Relaxed surfaces of Ti2O3 (Immm)

Miller indices refer to the conventional cell with roughly a = 3.0 Å, b = 9.2 Å, c = 4.0 Å. A slab's termination, or an adsorbate's site, needn't be the most stable one. Unless it was free, the lattice is the bulk crystal's, which may come from another functional.

A (270) slab (96 O and 64 Ti atoms), relaxed in r2SCAN+U:
160
Lattice="7.6704 0 0 0 26.5741 0 0 0 21.7259" pbc="T T F"
O 3.824 4.538 7.193
O 0.007 4.689 7.175
O 1.907 11.18 7.196
O 5.758 11.335 7.172
O 3.842 17.826 7.194
O 7.659 17.976 7.175
O 5.759 24.469 7.196
O 1.907 24.619 7.174
Ti 5.751 0.133 7.485
Ti 1.911 0.154 7.49
Ti 3.834 6.777 7.487
Ti 7.667 6.797 7.49
Ti 1.915 13.419 7.485
Ti 5.755 13.441 7.488
Ti 3.832 20.064 7.487
Ti 7.669 20.084 7.491
O 1.895 2.092 7.582
O 5.783 2.167 7.62
Ti 1.928 4.194 7.605
Ti 5.74 4.197 7.608
O 7.648 8.735 7.583
O 3.863 8.812 7.623
Ti 0.013 10.838 7.606
Ti 3.826 10.842 7.608
O 5.77 15.38 7.58
O 1.881 15.454 7.622
Ti 1.929 17.484 7.609
Ti 5.74 17.48 7.604
O 0.012 22.022 7.584
O 3.805 22.099 7.623
Ti 3.848 24.128 7.609
Ti 7.658 24.125 7.607
O 1.965 6.35 7.686
O 5.702 6.357 7.688
O 0.046 12.989 7.69
O 3.785 13.01 7.684
O 1.963 19.645 7.687
O 5.701 19.638 7.689
O 3.881 26.297 7.684
O 7.62 26.276 7.691
O 1.916 0.003 9.525
O -0.001 6.645 9.526
O 5.751 13.293 9.522
O 7.666 19.932 9.527
O 5.751 0.004 9.559
Ti 1.912 2.175 9.631
Ti 5.755 2.183 9.62
O 3.833 6.652 9.561
Ti 0 8.819 9.631
Ti 3.833 8.829 9.621
O 1.916 13.289 9.559
Ti 1.913 15.468 9.62
Ti 5.756 15.463 9.629
O 3.834 19.939 9.562
Ti 0.002 22.105 9.633
Ti 3.831 22.116 9.622
O 1.91 4.252 9.708
O 5.756 4.266 9.716
O 3.848 10.912 9.716
O 7.654 10.894 9.708
O 5.757 17.541 9.708
O 1.912 17.551 9.718
O 0.003 24.181 9.71
O 3.83 24.199 9.717
Ti 1.923 6.323 9.871
Ti 5.743 6.327 9.871
O 1.912 8.446 9.946
Ti 0.004 12.965 9.874
Ti 3.828 12.972 9.871
Ti 1.923 19.612 9.873
Ti 5.742 19.611 9.871
Ti 3.84 26.259 9.872
Ti 7.661 26.251 9.874
O 0.003 1.8 9.953
O 3.829 1.807 9.958
O 5.756 8.445 9.962
O 3.837 15.094 9.957
O 7.665 15.087 9.953
O 1.91 21.733 9.952
O 5.754 21.732 9.958
O 1.918 2.139 11.767
O 5.746 2.145 11.771
O 3.838 8.791 11.772
O 7.666 8.783 11.768
O 1.92 15.423 11.778
O 5.747 15.434 11.76
O 3.838 22.077 11.774
O 7.665 22.07 11.769
Ti 1.908 4.261 11.853
Ti 5.758 4.268 11.851
Ti 0.005 10.905 11.854
Ti 3.828 10.912 11.852
Ti 1.909 17.549 11.852
Ti 5.759 17.553 11.852
Ti 0.006 24.191 11.856
Ti 3.826 24.198 11.853
O 1.921 6.322 12.007
O 5.744 6.338 12.017
O 3.848 12.982 12.014
O 7.656 12.965 12.007
O 1.921 19.609 12.01
O 5.745 19.624 12.015
O 3.839 26.269 12.017
O 7.663 26.252 12.009
Ti 3.837 1.771 12.094
Ti 7.664 1.762 12.105
Ti 1.92 8.405 12.102
Ti 5.747 8.414 12.094
Ti 0.001 15.05 12.104
Ti 3.835 15.058 12.094
Ti 1.92 21.691 12.104
Ti 5.747 21.7 12.093
O 3.832 3.943 12.2
O 7.668 3.941 12.167
O 1.916 10.583 12.16
O 5.751 10.585 12.201
O 3.834 17.23 12.2
O 7.669 17.227 12.167
O 1.916 23.868 12.164
O 5.751 23.873 12.2
O 1.866 4.223 14.04
O 5.798 4.243 14.034
O 0.047 10.868 14.04
O 3.784 10.888 14.033
O 1.867 17.509 14.045
O 5.799 17.531 14.029
O 0.047 24.155 14.042
O 3.784 24.175 14.036
O 7.635 1.778 14.103
O 3.852 1.854 14.142
Ti 1.902 6.391 14.116
Ti 5.762 6.395 14.119
O 1.949 8.421 14.1
O 5.731 8.497 14.143
Ti 0.011 13.036 14.116
Ti 3.824 13.039 14.118
O 3.858 15.14 14.142
O 7.621 15.064 14.102
Ti 1.906 19.678 14.118
Ti 5.767 19.68 14.118
O 1.946 21.707 14.103
O 5.731 21.785 14.142
Ti 0.009 26.322 14.118
Ti 3.822 26.326 14.12
Ti 3.836 3.792 14.235
Ti 7.667 3.813 14.24
Ti 5.747 10.436 14.236
Ti 1.916 10.455 14.235
Ti 0 17.098 14.24
Ti 3.838 17.079 14.235
Ti 1.917 23.743 14.239
Ti 5.747 23.72 14.235
O 7.66 6.051 14.53
O 1.923 12.696 14.526
O 7.661 19.338 14.531
O 1.924 25.981 14.531
O 3.84 5.899 14.551
O 5.742 12.542 14.552
O 3.842 19.185 14.55
O 5.743 25.831 14.552

A (270) slab with CO added as an adsorbate (1 C, 97 O and 64 Ti atoms), relaxed in r2SCAN+U with the first 40 atoms held:
162
Lattice="7.6704 0 0 0 26.5741 0 0 0 21.7259" pbc="T T F"
O 0.009 4.539 5.947
O 3.825 4.689 5.923
O 1.926 11.184 5.947
O 5.743 11.333 5.923
O 3.845 17.829 5.943
O 7.662 17.975 5.926
O 5.764 24.47 5.944
O 1.909 24.619 5.925
Ti 5.753 0.132 6.235
Ti 1.918 0.155 6.241
Ti 3.835 6.799 6.24
Ti 7.67 6.775 6.238
Ti 1.915 13.417 6.237
Ti 5.753 13.442 6.24
Ti 0.002 20.085 6.241
Ti 3.835 20.061 6.237
O 1.936 2.092 6.333
O 3.853 8.735 6.332
O 5.766 15.38 6.331
O 0.014 22.021 6.334
O 5.718 2.167 6.372
Ti 1.906 4.194 6.356
Ti 5.762 4.197 6.359
O 1.867 6.351 6.435
O 5.799 6.357 6.439
O 7.637 8.812 6.375
Ti 0.009 10.841 6.361
Ti 3.823 10.838 6.356
O 0.045 13.003 6.437
O 3.786 12.996 6.44
O 1.893 15.454 6.374
Ti 1.929 17.483 6.36
Ti 5.741 17.481 6.355
O 1.965 19.644 6.437
O 5.704 19.638 6.439
O 3.81 22.098 6.373
Ti 3.847 24.128 6.36
Ti 7.658 24.125 6.357
O 3.882 26.289 6.44
O 7.622 26.283 6.435
O 1.915 0.005 8.276
O 5.752 0.007 8.309
O -0.001 6.647 8.314
O 3.832 6.647 8.275
O 1.917 13.289 8.311
O 5.749 13.291 8.274
O 3.836 19.94 8.312
O 7.668 19.933 8.277
Ti 1.914 2.176 8.381
Ti 5.753 2.183 8.37
Ti 3.834 8.824 8.379
Ti 7.667 8.83 8.371
O 3.843 10.893 8.446
Ti 1.912 15.466 8.373
Ti 5.754 15.461 8.382
Ti 0.003 22.106 8.383
Ti 3.832 22.115 8.372
O 1.929 4.254 8.461
O 5.738 4.266 8.468
O 7.658 10.904 8.456
O 5.756 17.54 8.46
O 1.913 17.551 8.469
O 0.004 24.184 8.46
O 3.83 24.199 8.468
Ti 1.91 6.326 8.62
Ti 5.757 6.328 8.619
Ti 0.004 12.965 8.625
Ti 3.827 12.964 8.622
Ti 1.925 19.611 8.624
Ti 5.744 19.61 8.622
Ti 3.841 26.258 8.623
Ti 7.662 26.254 8.624
O 0.002 1.806 8.699
O 3.828 1.805 8.716
O 1.919 8.444 8.705
O 5.746 8.443 8.71
O 3.837 15.088 8.711
O 7.664 15.09 8.706
O 1.912 21.734 8.703
O 5.756 21.733 8.708
O 1.918 2.149 10.518
O 5.747 2.15 10.524
O 3.832 8.781 10.512
O 7.669 8.77 10.531
O 1.92 15.424 10.529
O 5.747 15.432 10.516
O 3.84 22.081 10.524
O 7.666 22.074 10.52
Ti 1.909 4.27 10.601
Ti 5.756 4.272 10.6
Ti 0.008 10.906 10.614
Ti 3.822 10.909 10.611
Ti 1.909 17.547 10.605
Ti 5.758 17.551 10.606
Ti 0.007 24.194 10.606
Ti 3.827 24.2 10.604
Ti 3.837 1.775 10.846
O 1.931 6.337 10.765
O 5.735 6.337 10.767
Ti 1.914 8.422 10.839
Ti 5.751 8.416 10.839
O 3.841 12.983 10.765
O 7.661 12.97 10.76
Ti 3.832 15.055 10.848
O 1.923 19.611 10.761
O 5.745 19.624 10.766
Ti 5.749 21.7 10.844
O 3.839 26.274 10.769
O 7.664 26.259 10.759
Ti 7.665 1.768 10.855
O 7.669 3.952 10.917
O 1.916 10.565 10.936
O 5.749 10.572 10.926
Ti 0 15.048 10.859
O 7.668 17.229 10.921
Ti 1.921 21.692 10.855
O 1.917 23.873 10.915
O 3.832 3.949 10.955
O 3.834 17.228 10.955
O 5.753 23.877 10.95
O 0.016 10.887 12.724
O 3.816 10.908 12.711
O 1.867 4.251 12.791
O 5.799 4.256 12.792
O 1.867 17.507 12.797
O 5.799 17.523 12.786
O 0.049 24.16 12.793
O 3.786 24.179 12.787
O 7.644 1.789 12.853
O 3.851 1.865 12.896
Ti 1.904 6.403 12.861
Ti 5.76 6.409 12.865
O 1.944 8.494 12.883
O 5.72 8.49 12.887
Ti 3.833 13.013 12.868
Ti 7.669 13.01 12.868
O 3.842 15.13 12.897
O 7.652 15.052 12.86
Ti 1.906 19.673 12.869
Ti 5.765 19.676 12.87
O 1.948 21.709 12.853
O 5.732 21.786 12.892
Ti 0.009 26.326 12.868
Ti 3.821 26.328 12.871
Ti 3.836 3.798 12.987
Ti 7.667 3.82 12.987
Ti 5.749 10.431 12.975
Ti -0.001 17.088 12.993
Ti 3.835 17.068 12.99
Ti 1.917 23.742 12.989
Ti 5.749 23.721 12.985
Ti 1.918 10.422 13.056
O 3.831 5.922 13.297
O 0.001 6.077 13.269
O 1.923 12.587 13.305
O 5.743 12.557 13.312
O 3.841 19.183 13.303
O 7.659 19.336 13.28
O 5.745 25.837 13.3
O 1.925 25.987 13.281
C 1.929 10.21 15.261
O 1.94 10.069 16.387

A (270) slab with CO added as an adsorbate (1 C, 97 O and 64 Ti atoms), relaxed in r2SCAN+U with the first 40 atoms held:
162
Lattice="7.6704 0 0 0 26.5741 0 0 0 21.7259" pbc="T T F"
O 0.009 4.539 5.947
O 3.825 4.689 5.923
O 1.926 11.184 5.947
O 5.743 11.333 5.923
O 3.845 17.829 5.943
O 7.662 17.975 5.926
O 5.764 24.47 5.944
O 1.909 24.619 5.925
Ti 5.753 0.132 6.235
Ti 1.918 0.155 6.241
Ti 3.835 6.799 6.24
Ti 7.67 6.775 6.238
Ti 1.915 13.417 6.237
Ti 5.753 13.442 6.24
Ti 0.002 20.085 6.241
Ti 3.835 20.061 6.237
O 1.936 2.092 6.333
O 3.853 8.735 6.332
O 5.766 15.38 6.331
O 0.014 22.021 6.334
O 5.718 2.167 6.372
Ti 1.906 4.194 6.356
Ti 5.762 4.197 6.359
O 1.867 6.351 6.435
O 5.799 6.357 6.439
O 7.637 8.812 6.375
Ti 0.009 10.841 6.361
Ti 3.823 10.838 6.356
O 0.045 13.003 6.437
O 3.786 12.996 6.44
O 1.893 15.454 6.374
Ti 1.929 17.483 6.36
Ti 5.741 17.481 6.355
O 1.965 19.644 6.437
O 5.704 19.638 6.439
O 3.81 22.098 6.373
Ti 3.847 24.128 6.36
Ti 7.658 24.125 6.357
O 3.882 26.289 6.44
O 7.622 26.283 6.435
O 1.915 0.003 8.275
O 5.753 0.005 8.308
O 3.832 6.648 8.274
O 7.669 6.648 8.313
O 1.916 13.289 8.31
O 5.749 13.293 8.274
O 3.836 19.939 8.311
O 7.668 19.933 8.277
Ti 1.915 2.174 8.381
Ti 5.753 2.182 8.369
Ti -0.001 8.826 8.373
Ti 3.832 8.82 8.381
Ti 1.912 15.468 8.371
Ti 5.754 15.464 8.38
Ti 0.003 22.107 8.382
Ti 3.832 22.116 8.371
O 1.929 4.251 8.459
O 5.738 4.266 8.467
O 3.847 10.897 8.458
O 7.654 10.908 8.468
O 5.756 17.542 8.459
O 1.912 17.551 8.468
O 0.003 24.182 8.458
O 3.832 24.197 8.466
Ti 1.91 6.322 8.622
Ti 5.757 6.327 8.621
Ti 0.003 12.969 8.625
Ti 3.827 12.968 8.623
Ti 1.925 19.613 8.623
Ti 5.745 19.613 8.622
Ti 3.842 26.256 8.622
Ti 7.662 26.251 8.623
O 0.003 1.804 8.698
O 3.829 1.802 8.714
O 1.919 8.446 8.697
O 5.747 8.445 8.713
O 3.836 15.09 8.71
O 7.664 15.092 8.704
O 1.912 21.733 8.702
O 5.756 21.733 8.709
O 1.919 2.139 10.517
O 5.748 2.145 10.522
O 3.837 8.793 10.512
O 7.665 8.782 10.53
O 1.919 15.425 10.529
O 5.745 15.437 10.511
O 3.84 22.077 10.524
O 7.667 22.071 10.518
Ti 1.91 4.261 10.603
Ti 5.757 4.267 10.601
Ti 0.004 10.906 10.605
Ti 3.826 10.91 10.604
Ti 1.908 17.551 10.602
Ti 5.758 17.555 10.602
Ti 3.839 24.196 10.608
Ti 7.668 24.19 10.609
Ti 3.838 1.77 10.844
O 1.931 6.322 10.757
O 5.734 6.338 10.768
Ti 5.751 8.413 10.845
O 3.847 12.981 10.765
O 7.654 12.968 10.76
Ti 3.832 15.059 10.845
O 1.921 19.611 10.761
O 5.744 19.627 10.766
Ti 5.749 21.71 10.847
O 3.84 26.27 10.767
O 7.665 26.255 10.757
Ti 7.665 1.764 10.853
O 7.669 3.944 10.915
Ti 1.914 8.405 10.853
O 1.915 10.584 10.912
Ti 7.669 15.051 10.856
O 7.667 17.23 10.918
Ti 1.921 21.696 10.852
O 1.918 23.872 10.913
O 3.833 3.94 10.953
O 5.75 10.586 10.952
O 3.832 17.231 10.951
O 5.753 23.869 10.969
O 1.868 4.221 12.791
O 5.798 4.241 12.786
O 0.047 10.868 12.796
O 3.784 10.888 12.781
O 1.865 17.512 12.797
O 5.797 17.533 12.78
O 0.041 24.152 12.777
O 3.797 24.168 12.775
O 3.853 1.849 12.894
O 7.64 1.775 12.852
Ti 1.907 6.39 12.866
Ti 5.761 6.394 12.869
O 1.957 8.42 12.85
O 5.726 8.496 12.894
Ti 0.007 13.035 12.868
Ti 3.821 13.038 12.869
O 3.857 15.142 12.893
O 7.624 15.066 12.854
Ti 1.902 19.679 12.867
Ti 5.763 19.678 12.864
O 1.947 21.711 12.854
O 5.731 21.785 12.89
Ti 0.01 26.323 12.861
Ti 3.821 26.324 12.865
Ti 3.837 3.789 12.988
Ti 7.668 3.815 12.989
Ti 5.746 10.434 12.987
Ti 1.915 10.456 12.987
Ti 3.835 17.079 12.986
Ti 7.668 17.097 12.991
Ti 1.919 23.742 12.982
Ti 5.751 23.722 13.06
O 3.841 5.897 13.304
O 7.661 6.048 13.276
O 5.74 12.542 13.303
O 1.924 12.696 13.278
O 3.841 19.188 13.3
O 7.656 19.344 13.282
O 5.745 25.833 13.291
O 1.925 25.971 13.277
C 5.732 23.326 15.252
O 5.715 23.011 16.34

A (270) slab with CO added as an adsorbate (1 C, 97 O and 64 Ti atoms), relaxed in r2SCAN+U with the first 40 atoms held:
162
Lattice="7.6704 0 0 0 26.5741 0 0 0 21.7259" pbc="T T F"
O 0.009 4.539 5.947
O 3.825 4.689 5.923
O 1.926 11.184 5.947
O 5.743 11.333 5.923
O 3.845 17.829 5.943
O 7.662 17.975 5.926
O 5.764 24.47 5.944
O 1.909 24.619 5.925
Ti 5.753 0.132 6.235
Ti 1.918 0.155 6.241
Ti 3.835 6.799 6.24
Ti 7.67 6.775 6.238
Ti 1.915 13.417 6.237
Ti 5.753 13.442 6.24
Ti 0.002 20.085 6.241
Ti 3.835 20.061 6.237
O 1.936 2.092 6.333
O 3.853 8.735 6.332
O 5.766 15.38 6.331
O 0.014 22.021 6.334
O 5.718 2.167 6.372
Ti 1.906 4.194 6.356
Ti 5.762 4.197 6.359
O 1.867 6.351 6.435
O 5.799 6.357 6.439
O 7.637 8.812 6.375
Ti 0.009 10.841 6.361
Ti 3.823 10.838 6.356
O 0.045 13.003 6.437
O 3.786 12.996 6.44
O 1.893 15.454 6.374
Ti 1.929 17.483 6.36
Ti 5.741 17.481 6.355
O 1.965 19.644 6.437
O 5.704 19.638 6.439
O 3.81 22.098 6.373
Ti 3.847 24.128 6.36
Ti 7.658 24.125 6.357
O 3.882 26.289 6.44
O 7.622 26.283 6.435
O 1.915 0.002 8.276
O 5.753 0.003 8.308
O 3.832 6.646 8.275
O 7.669 6.648 8.313
O 1.917 13.29 8.311
O 5.749 13.293 8.274
O 3.836 19.94 8.312
O 7.668 19.934 8.278
Ti 1.918 2.178 8.379
Ti 5.751 2.186 8.368
O 1.926 4.248 8.448
Ti -0.001 8.825 8.374
Ti 3.832 8.818 8.383
Ti 1.912 15.468 8.372
Ti 5.754 15.463 8.381
Ti 0.003 22.107 8.382
Ti 3.831 22.115 8.371
O 5.742 4.262 8.456
O 3.847 10.897 8.46
O 7.654 10.908 8.469
O 5.756 17.543 8.459
O 1.912 17.552 8.469
O 0.004 24.184 8.461
O 3.83 24.197 8.469
Ti 1.909 6.318 8.621
Ti 5.758 6.323 8.619
Ti 0.004 12.968 8.625
Ti 3.827 12.966 8.623
Ti 1.925 19.613 8.623
Ti 5.744 19.612 8.621
Ti 3.842 26.258 8.621
Ti 7.662 26.256 8.622
O 0.002 1.802 8.706
O 3.829 1.801 8.711
O 1.919 8.445 8.698
O 5.746 8.443 8.714
O 3.836 15.09 8.71
O 7.664 15.092 8.704
O 1.911 21.735 8.703
O 5.756 21.734 8.709
O 1.916 2.129 10.518
O 5.752 2.135 10.523
O 3.836 8.79 10.516
O 7.665 8.782 10.53
O 1.919 15.426 10.53
O 5.746 15.438 10.512
O 3.839 22.082 10.525
O 7.665 22.08 10.52
Ti 1.906 4.262 10.613
Ti 5.762 4.269 10.61
Ti 0.004 10.905 10.607
Ti 3.827 10.907 10.607
Ti 1.908 17.55 10.604
Ti 5.758 17.555 10.604
Ti 0.007 24.2 10.603
Ti 3.827 24.202 10.602
Ti 3.837 1.774 10.839
Ti 7.665 1.779 10.84
O 1.922 6.325 10.756
O 5.743 6.341 10.767
Ti 5.752 8.411 10.847
O 3.848 12.98 10.766
O 7.654 12.968 10.761
Ti 3.833 15.057 10.846
O 1.921 19.615 10.761
O 5.745 19.629 10.766
Ti 5.748 21.705 10.844
O 3.84 26.268 10.767
O 7.663 26.267 10.765
O 3.834 3.929 10.928
O 7.669 3.924 10.938
Ti 1.913 8.402 10.855
O 1.916 10.584 10.915
Ti 7.669 15.05 10.857
O 7.668 17.232 10.919
Ti 1.92 21.696 10.854
O 1.916 23.876 10.916
O 5.75 10.584 10.955
O 3.833 17.232 10.952
O 5.753 23.882 10.951
O 1.9 4.242 12.724
O 5.769 4.261 12.719
O 0.048 10.864 12.797
O 3.784 10.879 12.786
O 1.867 17.513 12.798
O 5.798 17.535 12.782
O 0.048 24.181 12.792
O 3.784 24.188 12.793
O 3.857 1.844 12.888
O 7.646 1.849 12.883
Ti 1.915 6.363 12.864
Ti 5.751 6.366 12.866
O 1.932 8.407 12.855
O 5.743 8.486 12.897
Ti 0.007 13.03 12.87
Ti 3.822 13.032 12.871
O 3.858 15.141 12.893
O 7.625 15.065 12.855
Ti 1.905 19.68 12.868
Ti 5.765 19.683 12.869
O 1.943 21.718 12.853
O 5.734 21.796 12.893
Ti 0.011 26.334 12.863
Ti 3.822 26.339 12.866
Ti 3.837 3.785 12.976
Ti 1.915 10.442 12.989
Ti 5.749 10.423 12.99
Ti 3.837 17.076 12.986
Ti 7.669 17.097 12.991
Ti 1.917 23.748 12.987
Ti 5.749 23.728 12.985
Ti 7.668 3.778 13.058
O 3.842 5.912 13.31
O 7.663 5.94 13.304
O 5.742 12.537 13.305
O 1.924 12.693 13.277
O 3.841 19.192 13.3
O 7.66 19.344 13.28
O 5.754 25.853 13.295
O 1.911 26.006 13.274
C 7.665 3.538 15.257
O 7.663 3.373 16.38

A (270) slab with H2O added as an adsorbate (2 H, 97 O and 64 Ti atoms), relaxed in r2SCAN+U with the first 40 atoms held:
163
Lattice="7.6704 0 0 0 26.5741 0 0 0 21.7259" pbc="T T F"
O 0.009 4.539 5.947
O 3.825 4.689 5.923
O 1.926 11.184 5.947
O 5.743 11.333 5.923
O 3.845 17.829 5.943
O 7.662 17.975 5.926
O 5.764 24.47 5.944
O 1.909 24.619 5.925
Ti 5.753 0.132 6.235
Ti 1.918 0.155 6.241
Ti 3.835 6.799 6.24
Ti 7.67 6.775 6.238
Ti 1.915 13.417 6.237
Ti 5.753 13.442 6.24
Ti 0.002 20.085 6.241
Ti 3.835 20.061 6.237
O 1.936 2.092 6.333
O 3.853 8.735 6.332
O 5.766 15.38 6.331
O 0.014 22.021 6.334
O 5.718 2.167 6.372
Ti 1.906 4.194 6.356
Ti 5.762 4.197 6.359
O 1.867 6.351 6.435
O 5.799 6.357 6.439
O 7.637 8.812 6.375
Ti 0.009 10.841 6.361
Ti 3.823 10.838 6.356
O 0.045 13.003 6.437
O 3.786 12.996 6.44
O 1.893 15.454 6.374
Ti 1.929 17.483 6.36
Ti 5.741 17.481 6.355
O 1.965 19.644 6.437
O 5.704 19.638 6.439
O 3.81 22.098 6.373
Ti 3.847 24.128 6.36
Ti 7.658 24.125 6.357
O 3.882 26.289 6.44
O 7.622 26.283 6.435
O 1.915 0.004 8.275
O 5.753 0.006 8.307
O 3.832 6.649 8.274
O 7.669 6.65 8.313
O 1.916 13.289 8.31
O 5.749 13.293 8.274
O 3.836 19.937 8.312
O 7.669 19.931 8.278
Ti 1.915 2.174 8.381
Ti 5.753 2.182 8.37
Ti 0 8.826 8.373
Ti 3.832 8.82 8.381
Ti 1.912 15.467 8.37
Ti 5.753 15.463 8.38
Ti 0.003 22.107 8.386
Ti 3.831 22.117 8.374
O 1.929 4.252 8.459
O 5.738 4.267 8.466
O 3.847 10.897 8.458
O 7.655 10.908 8.468
O 1.913 17.55 8.468
O 5.755 17.541 8.459
O 0.003 24.18 8.455
O 3.832 24.196 8.462
Ti 1.91 6.322 8.622
Ti 5.757 6.327 8.62
Ti 0.003 12.968 8.624
Ti 3.827 12.967 8.622
Ti 1.925 19.614 8.622
Ti 5.744 19.613 8.621
Ti 3.842 26.255 8.622
Ti 7.661 26.252 8.624
O 0.002 1.805 8.698
O 3.829 1.803 8.714
O 1.919 8.447 8.696
O 5.747 8.446 8.713
O 3.836 15.089 8.709
O 7.664 15.091 8.704
O 1.912 21.733 8.714
O 5.757 21.731 8.711
O 1.918 2.142 10.517
O 5.747 2.149 10.521
O 3.837 8.793 10.511
O 7.665 8.782 10.53
O 1.918 15.422 10.528
O 5.745 15.434 10.511
O 3.838 22.073 10.529
O 7.67 22.065 10.527
Ti 1.91 4.262 10.602
Ti 5.757 4.269 10.601
Ti 0.004 10.905 10.604
Ti 3.827 10.909 10.603
Ti 1.907 17.544 10.598
Ti 5.757 17.554 10.6
Ti 0.018 24.194 10.609
Ti 3.817 24.2 10.61
Ti 3.838 1.773 10.844
O 1.93 6.324 10.757
O 5.735 6.34 10.767
Ti 5.751 8.413 10.844
O 3.847 12.98 10.765
O 7.654 12.967 10.76
Ti 3.832 15.055 10.843
O 1.921 19.609 10.759
O 5.743 19.623 10.77
Ti 5.747 21.705 10.847
O 3.846 26.274 10.764
O 7.658 26.258 10.755
Ti 7.665 1.766 10.853
O 7.668 3.947 10.914
Ti 1.915 8.405 10.852
O 1.916 10.585 10.911
Ti 7.668 15.048 10.855
O 7.666 17.228 10.917
Ti 1.922 21.697 10.866
O 1.917 23.873 10.908
O 5.754 23.87 10.942
O 3.833 3.944 10.952
O 5.75 10.586 10.951
O 3.832 17.228 10.952
O 1.867 4.225 12.791
O 5.799 4.246 12.784
O 1.959 8.421 12.85
O 0.047 10.865 12.796
O 3.784 10.886 12.78
O 1.865 17.493 12.793
O 5.797 17.529 12.782
O 0.047 24.169 12.772
O 3.791 24.182 12.76
O 7.633 1.784 12.852
O 3.856 1.856 12.894
Ti 1.906 6.39 12.866
Ti 5.762 6.394 12.869
O 5.725 8.497 12.894
Ti 0.007 13.029 12.868
Ti 3.821 13.033 12.869
O 3.86 15.134 12.893
O 7.626 15.059 12.854
Ti 1.898 19.641 12.853
Ti 5.762 19.681 12.869
O 1.969 21.685 12.886
O 5.726 21.784 12.899
Ti 0.008 26.329 12.864
Ti 3.821 26.327 12.863
Ti 3.837 3.791 12.986
Ti 7.668 3.815 12.988
Ti 5.747 10.432 12.986
Ti 1.915 10.452 12.986
Ti 3.838 17.069 12.986
Ti 7.662 17.088 12.989
Ti 5.753 23.732 12.975
Ti 1.91 23.772 13.051
O 3.841 5.9 13.304
O 7.661 6.055 13.278
O 5.742 12.539 13.305
O 1.923 12.693 13.279
O 3.837 19.177 13.311
O 7.661 19.329 13.283
O 5.745 25.832 13.304
O 1.924 25.997 13.269
H 2.202 22.133 14.578
O 2.096 22.969 15.106
H 2.889 23.096 15.632
